Relaxed point defects in ScNb2O6 (P21/c)

Each is one defect in a periodic cell, named by the atoms that it adds and removes. Nearby atoms may have rearranged, and its site needn't be the most stable one. Unless it was free, the lattice is the bulk crystal's, which may come from another functional.

One interstitial Sc atom (Nb16O48Sc9, charge +3), loosely relaxed in r2SCAN:
73
Lattice="0 9.6789 0 -4.8291 0 -9.1798 -9.6647 4.8395 0.0034" pbc="T T T"
O -10.63 8.786 -9.152
Sc -7.285 2.25 -9.126
O -6.026 3.985 -9.084
O -8.633 5.686 -9.108
Sc -7.291 7.425 -9.15
Nb -4.617 4.833 -7.818
Nb -4.847 9.75 -7.687
O -6.275 1.368 -7.551
O -8.456 3.18 -7.609
Nb -9.979 4.738 -7.639
Sc -7.328 4.844 -7.596
O -11.168 6.338 -7.603
O -6.124 6.449 -7.631
O -13.046 8.209 -7.61
O -8.243 8.331 -7.556
Nb -9.736 9.609 -7.594
O -11.051 11.224 -7.577
O -13.014 13.102 -7.59
O -5.944 3.897 -6.307
O -8.676 5.82 -6.317
O -3.809 0.943 -6.234
O -5.752 8.745 -6.154
O -10.729 8.767 -6.171
Nb -12.185 12.062 -6.151
O -10.696 3.942 -6.052
O -3.793 5.784 -6.108
Nb -12.089 7.232 -6.082
O -8.726 10.586 -6.115
Nb -7.179 7.424 -5.96
Nb -7.345 2.285 -5.941
Sc -4.924 4.711 -4.689
O -3.401 3.277 -4.58
O -8.132 3.576 -4.596
Sc -9.598 4.996 -4.623
O -6.404 6.132 -4.614
O -11.148 6.406 -4.58
O -8.46 8.139 -4.574
O -3.309 8.178 -4.591
Sc -4.713 9.692 -4.588
O -11.145 11.236 -4.59
O -6.051 11.237 -4.576
Sc -9.746 9.72 -4.482
Nb -7.179 7.361 -3.232
Nb -7.319 12.029 -3.222
O -3.803 5.781 -3.075
Nb -2.393 2.523 -2.958
Nb -2.347 7.253 -3.011
O -5.789 8.738 -3.028
O -3.819 10.616 -2.953
O -8.691 10.693 -2.974
O -10.615 13.599 -3.02
O -5.772 3.891 -2.94
O -8.694 5.891 -2.935
O -10.748 8.779 -2.947
O -1.453 1.47 -1.604
Nb -9.567 4.808 -1.607
Nb -4.823 4.948 -1.634
O -6.177 6.369 -1.602
O -1.439 6.365 -1.558
O -3.423 8.198 -1.645
O -8.258 8.297 -1.598
Nb -4.854 9.781 -1.554
O -6.251 11.098 -1.609
O -8.229 13.128 -1.616
O -3.419 3.341 -1.537
Nb -9.627 9.632 -1.356
O -5.835 4.024 -0.116
Sc -7.236 7.262 -0.103
O -8.675 10.836 -0.058
Sc -7.186 12.161 -0.082
O -8.736 5.79 -0.001
O -0.922 8.832 -0.025
O -3.911 10.504 0.001

One interstitial Sc atom (Nb16O48Sc9, charge +1), loosely relaxed in r2SCAN:
73
Lattice="0 9.6789 0 -4.8291 0 -9.1798 -9.6647 4.8395 0.0034" pbc="T T T"
Sc -7.347 2.507 -9.151
Sc -7.259 7.025 -9.131
O -6.015 8.775 -9.099
O -8.623 10.461 -9.116
Nb -4.804 4.819 -7.845
Nb -4.634 9.664 -7.828
O -6.123 1.565 -7.667
O -8.306 3.413 -7.557
Nb -9.715 4.733 -7.608
O -6.236 6.188 -7.56
O -11.045 6.389 -7.597
O -8.446 7.958 -7.63
O -13.01 8.249 -7.601
Nb -9.934 9.523 -7.614
Sc -7.328 9.629 -7.579
O -11.106 11.178 -7.625
O -13.01 13.071 -7.59
O -5.926 8.707 -6.285
O -8.647 10.634 -6.268
O -5.79 3.841 -6.173
O -10.731 3.943 -6.178
O -3.755 5.758 -6.228
O -3.767 0.919 -6.125
O -8.73 5.743 -6.14
Nb -12.154 7.175 -6.146
Nb -12.105 11.996 -6.122
Nb -7.3 7.084 -5.965
O -10.681 8.75 -6.029
Nb -7.18 2.536 -5.945
Sc -4.736 4.798 -4.679
Sc -4.87 9.526 -4.68
O -3.327 3.295 -4.601
O -8.383 3.418 -4.587
O -6.042 6.341 -4.572
O -11.155 6.38 -4.598
O -3.377 8.079 -4.596
O -8.141 8.388 -4.641
O -6.251 11 -4.618
O -11.104 11.25 -4.593
Sc -9.741 4.888 -4.501
Sc -9.602 9.803 -4.524
Nb -7.309 7.194 -3.26
Nb -7.236 12.114 -3.25
O -3.785 10.552 -3.073
Nb -2.294 2.497 -3.005
O -5.79 3.875 -3.043
O -3.805 5.741 -3
O -8.699 5.882 -2.986
Nb -2.369 7.351 -2.974
O -10.631 8.721 -3.036
O -5.77 8.706 -2.956
O -8.608 10.732 -2.964
O -10.74 13.609 -2.966
O -3.468 3.3 -1.657
O -1.455 1.491 -1.57
Nb -4.869 4.925 -1.628
O -6.244 6.263 -1.62
O -1.427 6.287 -1.646
O -8.22 8.283 -1.626
Nb -4.803 9.78 -1.639
O -6.138 11.194 -1.587
O -8.241 13.169 -1.617
O -3.417 8.127 -1.546
Nb -9.618 4.792 -1.363
Nb -9.541 9.633 -1.392
O -1.169 3.981 -0.064
O -8.67 5.994 -0.064
Sc -7.171 7.312 -0.101
O -5.834 8.845 -0.105
Sc -7.193 12.142 -0.11
O -5.81 3.986 0.003
O -3.895 5.623 -0.035
O -8.739 10.86 -0.005

One interstitial Sc atom (Nb16O48Sc9, charge +2, atomic moments summing to 0.9 μB), loosely relaxed in r2SCAN:
73
Lattice="0 9.6789 0 -4.8291 0 -9.1798 -9.6647 4.8395 0.0034" pbc="T T T"
Sc -7.347 2.509 -9.151
Sc -7.257 7.007 -9.115
O -6.022 8.806 -9.087
O -8.633 10.451 -9.113
Nb -4.797 4.813 -7.853
Nb -4.598 9.626 -7.832
O -6.146 1.543 -7.662
O -8.318 3.412 -7.555
Nb -9.736 4.714 -7.622
O -11.047 6.381 -7.593
O -8.431 7.963 -7.629
O -12.998 8.258 -7.595
Nb -10.001 9.539 -7.619
Sc -7.343 9.632 -7.585
O -11.108 11.21 -7.625
O -12.993 13.072 -7.598
O -6.223 6.183 -7.55
O -5.935 8.73 -6.322
O -8.636 10.618 -6.283
O -5.787 3.838 -6.179
O -10.738 3.943 -6.171
O -3.745 5.771 -6.227
O -3.779 0.925 -6.143
O -8.728 5.735 -6.145
Nb -12.152 7.174 -6.142
Nb -12.093 11.981 -6.076
Nb -7.312 7.055 -5.969
O -10.688 8.754 -6.022
Nb -7.169 2.547 -5.949
Sc -4.734 4.801 -4.679
Sc -4.888 9.528 -4.691
O -3.334 3.294 -4.6
O -8.388 3.405 -4.597
O -11.154 6.383 -4.596
O -6.026 6.378 -4.584
O -3.377 8.081 -4.596
O -8.095 8.383 -4.639
O -6.273 10.998 -4.614
O -11.087 11.246 -4.588
Sc -9.748 4.885 -4.501
Sc -9.569 9.791 -4.523
Nb -7.31 7.177 -3.243
Nb -7.232 12.12 -3.242
O -3.788 10.554 -3.081
Nb -2.291 2.509 -3.004
O -5.798 3.892 -3.048
O -3.791 5.737 -3.007
O -8.696 5.865 -2.976
O -10.627 8.725 -3.044
O -5.762 8.702 -2.95
O -8.606 10.74 -2.959
O -10.728 13.6 -2.965
Nb -2.369 7.359 -2.948
O -3.474 3.297 -1.654
Nb -4.804 9.791 -1.661
O -1.459 1.489 -1.579
Nb -4.856 4.931 -1.635
O -6.238 6.261 -1.613
O -1.426 6.294 -1.641
O -8.221 8.275 -1.63
O -6.129 11.202 -1.592
O -8.248 13.177 -1.611
O -3.413 8.124 -1.539
Nb -9.625 4.792 -1.351
Nb -9.537 9.628 -1.399
O -1.168 3.988 -0.067
Sc -7.169 7.309 -0.099
O -5.847 8.851 -0.113
Sc -7.198 12.135 -0.119
O -5.814 3.985 -0.006
O -3.895 5.617 -0.032
O -8.694 6.009 -0.04
O -8.742 10.857 -0.011

One interstitial Nb atom (Nb17O48Sc8, charge +1), loosely relaxed in r2SCAN:
73
Lattice="0 9.6789 0 -4.8291 0 -9.1798 -9.6647 4.8395 0.0034" pbc="T T T"
O -10.518 3.94 -9.158
O -10.554 8.833 -9.174
O -13.489 10.738 -9.152
Sc -7.662 2.531 -9.088
O -13.055 5.641 -9.139
Sc -7.272 7.199 -9.12
O -6.223 1.576 -7.761
Nb -4.902 4.847 -7.812
Nb -4.841 9.724 -7.822
O -13.077 8.069 -7.745
Nb -9.662 4.804 -7.552
O -6.284 6.253 -7.586
O -8.296 8.207 -7.592
Nb -9.594 9.615 -7.571
O -11.033 11.208 -7.584
O -13.042 13.047 -7.559
O -10.955 6.407 -7.48
O -8.293 3.45 -7.423
O -3.806 1 -6.185
O -5.761 3.771 -6.159
O -10.706 3.972 -6.17
O -3.755 5.722 -6.217
Nb -12.161 7.256 -6.15
O -5.859 8.702 -6.218
O -10.719 8.819 -6.181
O -8.632 10.66 -6.204
Nb -12.145 12.001 -6.186
O -8.68 5.835 -6.134
Nb -7.208 7.27 -5.984
Nb -7.173 2.44 -5.914
Sc -4.78 4.799 -4.655
Sc -4.783 9.576 -4.696
O -3.282 3.337 -4.572
O -8.319 3.426 -4.598
O -6.129 6.293 -4.577
O -11.19 6.357 -4.605
O -3.359 8.093 -4.594
O -8.263 8.368 -4.644
O -11.103 11.279 -4.586
Sc -9.701 4.887 -4.527
Sc -9.684 9.79 -4.495
O -6.168 11.03 -4.534
Nb -7.307 7.24 -3.262
Nb -7.266 12.093 -3.199
Nb -2.305 2.441 -3.031
O -5.793 3.861 -3.043
O -3.76 5.719 -3.013
O -8.716 5.923 -3.025
Nb -2.325 7.364 -2.991
O -10.654 8.69 -2.997
O -5.835 8.72 -2.978
O -3.745 10.553 -2.993
O -8.607 10.668 -2.964
O -10.713 13.644 -2.961
O -6.174 6.246 -1.762
O -3.513 3.288 -1.696
Nb -4.804 4.888 -1.632
O -1.427 6.321 -1.617
O -3.435 8.16 -1.596
Nb -4.878 9.757 -1.625
O -6.176 11.165 -1.576
O -8.19 13.114 -1.594
O -1.388 1.624 -1.435
Nb -9.568 4.84 -1.367
O -8.242 8.115 -1.418
Nb -9.625 9.647 -1.356
Sc -6.801 7.154 -0.091
Sc -7.2 12.176 -0.058
O -1.412 4.05 -0.044
O -3.96 5.761 -0.023
Nb -9.65 7.267 0.003
O -0.984 8.634 -0.026
O -3.912 10.535 -0.005

One interstitial Nb atom (Nb17O48Sc8, charge +3), loosely relaxed in r2SCAN:
73
Lattice="0 9.6789 0 -4.8291 0 -9.1798 -9.6647 4.8395 0.0034" pbc="T T T"
O -10.634 4.106 -9.155
O -13.355 5.763 -9.158
O -5.799 8.534 -9.175
O -8.816 10.576 -9.167
O -13.766 11.103 -9.169
Sc -7.311 2.35 -9.1
Nb -12.245 9.678 -9.149
Nb -4.821 4.797 -7.831
Nb -4.941 9.748 -7.819
O -12.844 8.242 -7.725
O -11.267 11.056 -7.741
O -6.296 1.389 -7.584
O -8.209 3.378 -7.574
O -6.378 6.198 -7.589
Nb -9.568 9.61 -7.551
Nb -9.57 4.707 -7.515
O -8.195 8.204 -7.546
O -13.036 13.183 -7.483
O -11.032 6.249 -7.379
O -3.91 1.08 -6.176
O -5.761 3.743 -6.166
O -10.615 3.804 -6.178
O -3.878 5.798 -6.172
O -5.792 8.606 -6.201
O -10.63 8.764 -6.172
O -8.693 10.658 -6.191
Nb -12.182 12.014 -6.177
O -8.705 5.791 -6.146
Nb -12.193 7.213 -6.128
Nb -7.107 7.217 -6.148
Nb -7.16 2.457 -5.898
Sc -4.803 9.598 -4.672
O -8.337 3.41 -4.563
O -3.308 3.375 -4.559
Sc -4.854 4.805 -4.638
O -11.222 6.346 -4.587
O -6.358 6.312 -4.556
O -3.346 8.106 -4.629
O -8.147 8.186 -4.617
O -6.327 10.906 -4.562
O -11.139 11.184 -4.621
Sc -9.704 4.907 -4.511
Sc -9.636 9.722 -4.529
Nb -7.266 12.1 -3.192
Nb -7.384 7.276 -3.054
Nb -2.297 7.312 -3.055
Nb -2.308 2.501 -3.032
O -5.743 3.751 -2.978
O -3.855 5.758 -3.042
O -8.808 6.013 -2.975
O -10.588 8.636 -3.001
O -5.78 8.698 -2.982
O -3.866 10.637 -3.011
O -8.666 10.67 -2.981
O -10.717 13.582 -3.014
O -6.231 6.175 -1.797
O -8.272 13.257 -1.719
O -1.518 1.416 -1.571
O -3.403 3.337 -1.581
Nb -4.726 4.839 -1.609
O -1.529 6.248 -1.637
O -3.383 8.208 -1.641
Nb -4.807 9.711 -1.64
Nb -9.716 4.874 -1.352
O -7.974 8.259 -1.418
Nb -9.631 9.704 -1.39
O -6.398 11.032 -1.371
Sc -7.356 12.517 -0.086
O -1.061 3.822 -0.044
O -3.992 5.768 -0.014
Sc -6.834 6.838 0
Sc -2.498 7.201 -0.023
O -5.569 8.545 0.001

One interstitial Nb atom (Nb17O48Sc8, charge +5), loosely relaxed in r2SCAN:
73
Lattice="0 9.6789 0 -4.8291 0 -9.1798 -9.6647 4.8395 0.0034" pbc="T T T"
Sc -7.703 2.574 -9.164
O -10.503 3.938 -9.175
O -13.08 5.617 -9.175
Sc -12.003 12.181 -9.159
Nb -4.81 4.811 -7.817
Nb -4.812 9.713 -7.814
O -6.242 1.618 -7.749
O -13.058 8.072 -7.748
O -6.266 6.299 -7.554
O -8.259 8.187 -7.586
Nb -9.644 9.687 -7.57
O -11.041 11.187 -7.578
Nb -9.638 4.837 -7.534
O -13.026 13.075 -7.532
O -8.293 3.376 -7.42
O -10.99 6.343 -7.435
O -3.878 1.051 -6.178
O -5.762 3.812 -6.182
O -10.647 3.917 -6.155
O -3.76 5.749 -6.214
Nb -7.148 7.313 -6.193
O -10.69 8.787 -6.192
O -5.867 8.767 -6.203
O -8.606 10.594 -6.198
Nb -7.105 2.432 -6.078
O -8.656 5.793 -6.139
Nb -12.166 7.242 -6.109
Nb -12.15 12.037 -6.143
O -8.139 3.306 -4.596
O -3.289 3.367 -4.567
Sc -4.828 4.877 -4.646
O -11.179 6.327 -4.615
O -6.329 6.388 -4.583
O -3.371 8.13 -4.604
O -8.17 8.201 -4.602
Sc -4.807 9.647 -4.648
O -11.098 11.242 -4.576
O -6.298 11.171 -4.578
Sc -9.638 4.816 -4.534
Sc -9.664 9.725 -4.531
Nb -2.305 2.448 -3.065
Nb -7.363 7.265 -3.103
O -5.812 3.901 -3.041
O -3.822 5.777 -3.026
O -8.704 5.88 -2.997
Nb -2.318 7.337 -3.039
O -10.589 8.64 -3.003
O -5.861 8.777 -2.982
O -8.601 10.605 -2.978
O -3.776 10.584 -2.99
Nb -7.319 12.057 -2.991
O -10.706 13.623 -2.965
O -6.174 6.318 -1.756
O -3.477 3.352 -1.747
O -1.442 6.297 -1.65
Nb -4.834 4.86 -1.647
O -3.426 8.185 -1.6
Nb -4.822 9.685 -1.606
O -6.207 11.185 -1.596
O -8.199 13.071 -1.625
O -1.41 1.622 -1.431
Nb -9.653 4.88 -1.362
O -8.228 8.075 -1.431
Nb -9.657 9.659 -1.368
O -1.386 4.075 -0.003
O -3.962 5.751 -0.005
Sc -6.769 7.124 -0.015
Sc -2.463 7.185 -0.022
Nb -9.651 7.264 0.002
O -0.93 8.59 -0.001
O -5.712 8.817 -0.003
O -3.926 10.557 0.002
O -8.709 10.779 0

One interstitial Nb atom (Nb17O48Sc8, charge -1), loosely relaxed in r2SCAN:
73
Lattice="0 9.6789 0 -4.8291 0 -9.1798 -9.6647 4.8395 0.0034" pbc="T T T"
O -10.392 3.462 -9.168
Nb -12.057 4.868 -9.166
O -10.591 8.904 -9.169
Sc -7.31 2.379 -9.062
Sc -7.225 7.226 -9.113
O -13.291 10.381 -9.124
Nb -9.689 4.827 -7.762
Nb -4.961 4.918 -7.768
Nb -4.827 9.71 -7.808
O -12.9 13.094 -7.762
O -11.25 6.316 -7.728
O -6.3 1.394 -7.574
O -8.215 3.434 -7.565
O -8.218 8.233 -7.633
O -6.289 6.245 -7.543
Nb -9.522 9.604 -7.541
O -11.062 11.073 -7.496
O -13.067 8.33 -7.432
O -3.783 0.939 -6.174
O -10.74 3.928 -6.186
O -8.751 5.922 -6.172
O -3.875 5.928 -6.207
O -5.793 8.591 -6.228
O -10.588 8.674 -6.185
O -8.713 10.684 -6.165
Nb -12.069 12.068 -6.182
O -5.776 3.86 -6.111
Nb -12.157 7.236 -6.106
Nb -7.153 2.526 -6.005
Nb -7.291 7.231 -5.912
O -8.336 3.461 -4.657
Sc -4.86 9.575 -4.706
O -3.337 3.322 -4.59
Sc -9.762 4.865 -4.599
O -6.169 6.263 -4.565
O -11.155 6.402 -4.576
O -3.309 8.191 -4.602
O -8.188 8.448 -4.555
O -6.27 10.997 -4.612
O -11.193 11.201 -4.603
Sc -4.723 4.876 -4.545
Sc -9.668 9.809 -4.476
Nb -7.226 12.145 -3.281
Nb -7.342 7.242 -3.211
O -3.808 10.59 -3.051
O -5.828 3.881 -3.025
O -8.688 5.85 -3.033
Nb -2.443 7.336 -3.048
O -5.708 8.587 -2.982
O -10.707 8.761 -3.021
O -8.739 10.863 -2.966
O -10.653 13.52 -2.966
Nb -2.337 2.466 -2.944
O -3.843 5.889 -2.939
O -6.184 11.021 -1.794
O -8.275 8.396 -1.741
O -1.479 1.432 -1.585
O -3.383 3.37 -1.606
O -1.438 6.317 -1.595
Nb -4.779 9.684 -1.633
O -3.369 8.214 -1.535
Nb -9.565 4.836 -1.388
Nb -4.934 4.873 -1.395
O -6.416 6.306 -1.415
Nb -9.745 9.757 -1.389
O -8.052 13.11 -1.403
Sc -7.405 7.751 -0.059
Sc -7.017 11.712 -0.124
O -0.902 3.686 -0.001
O -3.757 5.752 -0.01
O -8.875 6.262 -0.001
O -1.02 8.7 -0.036
O -3.919 10.576 -0.008

One interstitial Nb atom (Nb17O48Sc8, charge -3), loosely relaxed in r2SCAN:
73
Lattice="0 9.6789 0 -4.8291 0 -9.1798 -9.6647 4.8395 0.0034" pbc="T T T"
O -13.5 5.935 -9.152
Nb -9.658 7.084 -9.173
O -10.797 8.934 -9.15
Sc -7.334 2.339 -9.053
O -10.578 3.821 -9.149
Sc -6.866 6.995 -9.116
O -13.377 10.767 -9.107
Nb -4.857 4.848 -7.837
Nb -4.872 9.661 -7.816
Nb -9.624 4.857 -7.725
O -11.071 6.493 -7.696
O -8.32 8.074 -7.729
O -6.239 1.369 -7.564
O -11.014 11.2 -7.58
O -13.066 13.084 -7.633
O -8.265 3.335 -7.547
Nb -9.624 9.627 -7.519
O -6.208 6.209 -7.409
O -13.136 8.261 -7.424
O -3.78 0.91 -6.175
O -10.774 3.97 -6.166
O -3.753 5.831 -6.167
O -5.866 8.62 -6.218
O -8.672 10.607 -6.169
Nb -12.075 12.086 -6.195
O -5.813 3.831 -6.104
O -8.728 5.859 -6.111
Nb -12.136 7.152 -6.116
O -10.651 8.742 -6.138
Nb -7.166 2.51 -5.98
Nb -7.276 7.211 -5.914
Sc -4.857 9.55 -4.699
O -3.339 3.287 -4.57
O -8.414 3.386 -4.643
Sc -9.779 4.847 -4.576
Sc -4.727 4.835 -4.603
O -6.124 6.287 -4.551
O -11.172 6.368 -4.552
O -3.366 8.141 -4.601
O -8.209 8.42 -4.564
O -6.226 11.007 -4.594
O -11.132 11.262 -4.596
Sc -9.646 9.833 -4.423
Nb -7.215 12.167 -3.274
Nb -7.338 7.218 -3.203
Nb -2.34 2.513 -2.953
O -5.873 3.924 -3.034
O -3.771 5.774 -2.987
O -8.698 5.86 -3.029
Nb -2.441 7.321 -3.019
O -10.702 8.739 -3.011
O -5.77 8.675 -2.973
O -3.806 10.541 -3.041
O -8.602 10.779 -2.956
O -10.771 13.599 -2.952
O -1.323 6.291 -1.726
O -8.297 8.315 -1.718
O -1.449 1.444 -1.581
O -3.468 3.239 -1.589
Nb -4.859 9.786 -1.632
O -6.159 11.179 -1.635
O -8.246 13.174 -1.578
O -6.257 6.419 -1.466
Nb -9.614 4.818 -1.373
Nb -4.853 4.907 -1.433
O -3.503 8.03 -1.416
Nb -9.658 9.706 -1.292
O -1.129 8.723 -0.052
Sc -7.185 12.136 -0.119
O -1.056 3.677 -0.003
O -3.421 5.485 -0.027
Sc -7.581 7.576 -0.026
O -3.883 10.447 -0.002

One interstitial Nb atom (Nb17O48Sc8, charge -4, atomic moments summing to 0.9 μB), loosely relaxed in r2SCAN:
73
Lattice="0 9.6789 0 -4.8291 0 -9.1798 -9.6647 4.8395 0.0034" pbc="T T T"
O -13.508 5.956 -9.15
Nb -9.649 7.074 -9.175
O -10.785 8.933 -9.153
Sc -7.333 2.336 -9.051
O -10.592 3.823 -9.143
Sc -6.863 7.003 -9.113
O -13.391 10.779 -9.111
Nb -4.852 4.845 -7.839
Nb -4.854 9.678 -7.801
Nb -9.625 4.856 -7.726
O -11.078 6.471 -7.714
O -8.307 8.049 -7.736
O -6.255 1.365 -7.561
O -11.04 11.194 -7.577
O -13.067 13.084 -7.64
O -8.272 3.321 -7.542
Nb -9.611 9.668 -7.526
O -6.204 6.212 -7.411
O -13.121 8.271 -7.434
O -3.771 0.921 -6.188
O -10.772 3.973 -6.159
O -3.767 5.829 -6.164
O -5.854 8.625 -6.211
Nb -12.082 12.094 -6.199
O -5.814 3.823 -6.108
O -8.728 5.856 -6.108
Nb -12.083 7.202 -6.112
O -10.647 8.721 -6.13
O -8.667 10.606 -6.138
Nb -7.173 2.505 -5.972
Nb -7.277 7.223 -5.929
Sc -4.83 9.579 -4.713
O -8.41 3.398 -4.638
Sc -4.735 4.83 -4.603
Sc -9.778 4.852 -4.57
O -6.14 6.271 -4.565
O -3.363 8.144 -4.598
O -8.213 8.419 -4.568
O -6.22 11.012 -4.587
O -11.133 11.259 -4.601
O -3.356 3.28 -4.548
O -11.173 6.367 -4.54
Sc -9.668 9.811 -4.419
Nb -7.22 12.16 -3.267
Nb -7.324 7.226 -3.212
Nb -2.369 2.5 -2.954
O -5.882 3.923 -3.038
O -3.775 5.778 -2.988
O -8.695 5.868 -3.03
Nb -2.437 7.312 -3.023
O -10.709 8.731 -3.001
O -5.767 8.668 -2.998
O -3.801 10.539 -3.042
O -8.618 10.779 -2.964
O -10.769 13.598 -2.947
O -1.325 6.29 -1.722
O -8.291 8.319 -1.724
O -1.453 1.439 -1.571
O -3.472 3.24 -1.573
Nb -4.853 9.764 -1.629
O -6.174 11.171 -1.643
O -8.248 13.178 -1.578
O -6.26 6.421 -1.465
Nb -9.616 4.829 -1.369
Nb -4.852 4.9 -1.426
O -3.496 8.024 -1.421
Nb -9.664 9.697 -1.292
Sc -7.181 12.126 -0.13
O -1.066 3.678 -0.002
O -3.413 5.481 -0.02
Sc -7.571 7.582 -0.032
O -1.114 8.724 -0.043
O -3.879 10.452 -0.027

One interstitial O atom (Nb16O49Sc8, charge +2), loosely relaxed in r2SCAN:
73
Lattice="0 9.6789 0 -4.8291 0 -9.1798 -9.6647 4.8395 0.0034" pbc="T T T"
O -6.375 4.785 -9.171
O -8.835 5.749 -9.168
Sc -12.296 7.434 -9.158
O -14.438 8.085 -9.163
O -5.766 8.466 -9.163
O -10.579 8.784 -9.171
O -8.674 10.58 -9.167
Sc -7.032 2.582 -9.104
Nb -4.876 9.702 -7.829
Nb -4.876 4.704 -7.686
O -8.175 8.174 -7.66
Nb -9.569 9.595 -7.701
O -6.245 1.388 -7.588
O -8.247 3.358 -7.584
Nb -9.598 4.738 -7.582
O -11.102 6.345 -7.641
O -11.063 11.121 -7.613
O -13.05 13.022 -7.576
O -6.149 6.336 -7.376
O -12.876 8.367 -7.362
O -3.763 0.988 -6.207
O -5.788 3.825 -6.245
O -10.652 3.897 -6.166
O -8.728 5.846 -6.232
O -3.862 5.759 -6.204
Nb -11.981 7.116 -6.156
O -10.514 8.697 -6.194
O -8.677 10.618 -6.159
Nb -12.109 11.973 -6.213
Nb -7.167 7.371 -6.15
O -5.858 8.765 -6.136
Nb -7.301 2.312 -5.939
O -3.329 8.134 -4.655
Sc -4.731 9.678 -4.672
O -8.1 3.59 -4.606
Sc -4.815 4.794 -4.58
O -6.319 6.345 -4.596
O -8.155 8.197 -4.578
Sc -9.746 9.67 -4.565
O -11.187 11.152 -4.63
O -6.05 11.25 -4.556
O -3.315 3.328 -4.514
Sc -9.652 4.92 -4.53
O -11.097 6.419 -4.534
Nb -7.359 12.016 -3.208
Nb -7.299 7.209 -3.078
O -10.718 13.623 -3.061
Nb -2.484 2.467 -2.976
O -5.82 3.884 -2.951
O -3.901 5.779 -2.977
O -8.681 5.909 -2.951
Nb -2.409 7.418 -3.044
O -5.667 8.696 -3.021
O -8.704 10.627 -2.99
O -3.761 10.582 -2.973
O -10.607 8.665 -2.917
O -1.335 6.33 -1.839
O -8.027 8.431 -1.761
Nb -4.966 4.935 -1.554
Nb -4.881 9.716 -1.582
O -6.241 11.079 -1.6
O -8.293 13.075 -1.634
O -1.433 1.451 -1.546
O -3.378 3.376 -1.549
O -6.293 6.371 -1.548
O -3.363 8.123 -1.535
Nb -9.698 9.611 -1.421
Nb -9.697 4.808 -1.344
Sc -7.262 12.148 -0.096
O -5.783 3.923 -0.002
O -8.482 5.687 -0.004
Sc -2.282 6.881 -0.035
O -8.73 10.62 0.001

One interstitial O atom (Nb16O49Sc8, charge +4), loosely relaxed in r2SCAN:
73
Lattice="0 9.6789 0 -4.8291 0 -9.1798 -9.6647 4.8395 0.0034" pbc="T T T"
Sc -6.964 2.707 -9.174
O -13.553 5.669 -9.168
Sc -12.36 7.395 -9.17
O -14.462 8.119 -9.161
O -10.604 8.782 -9.176
O -13.537 10.625 -9.17
O -8.706 10.585 -9.176
Nb -4.858 4.781 -7.707
O -11.149 6.286 -7.651
O -8.155 8.183 -7.671
Nb -4.792 9.54 -7.65
O -6.271 1.443 -7.617
O -8.195 3.372 -7.566
Nb -9.68 4.794 -7.641
Nb -9.607 9.6 -7.638
O -11.068 11.109 -7.586
O -13.028 13.024 -7.57
O -6.136 6.395 -7.372
O -12.896 8.346 -7.365
O -3.834 0.945 -6.23
Nb -7.215 2.319 -6.177
O -5.784 3.835 -6.249
O -10.612 3.865 -6.19
O -8.719 5.841 -6.229
O -3.846 5.78 -6.199
Nb -11.986 7.158 -6.151
O -10.503 8.639 -6.169
O -5.824 8.786 -6.158
O -8.666 10.591 -6.173
Nb -7.299 7.314 -6.133
Nb -12.044 11.952 -6.111
O -8.153 3.324 -4.61
O -3.319 3.319 -4.571
Sc -4.843 4.81 -4.623
Sc -9.618 4.858 -4.597
O -6.344 6.305 -4.606
O -8.131 8.172 -4.551
O -3.296 8.189 -4.649
Sc -4.795 9.712 -4.592
O -11.155 11.155 -4.596
O -6.311 11.197 -4.582
O -11.129 6.349 -4.541
Sc -9.649 9.647 -4.54
Nb -7.347 12.092 -3.054
Nb -2.491 2.455 -3.041
O -5.806 3.882 -2.985
O -3.909 5.84 -2.993
Nb -7.082 7.259 -3.031
Nb -2.487 7.368 -3.012
O -5.647 8.641 -3.009
O -8.701 10.641 -2.971
O -3.834 10.635 -2.973
O -10.654 13.629 -3.016
O -8.67 5.796 -2.948
O -10.639 8.696 -2.915
O -1.335 6.398 -1.823
O -8.076 8.362 -1.787
O -1.44 1.468 -1.562
O -3.379 3.397 -1.57
Nb -9.708 4.901 -1.562
Nb -4.886 4.865 -1.558
O -6.259 11.118 -1.644
O -8.204 13.052 -1.601
O -6.337 6.299 -1.504
O -3.334 8.196 -1.513
Nb -9.696 9.622 -1.459
Nb -4.81 9.733 -1.473
O -5.745 3.897 -0.011
O -1.537 4.849 -0.006
O -3.984 5.774 -0.002
Sc -2.254 6.956 -0.001
O -0.873 8.686 -0.005
Sc -7.221 12.079 -0.01
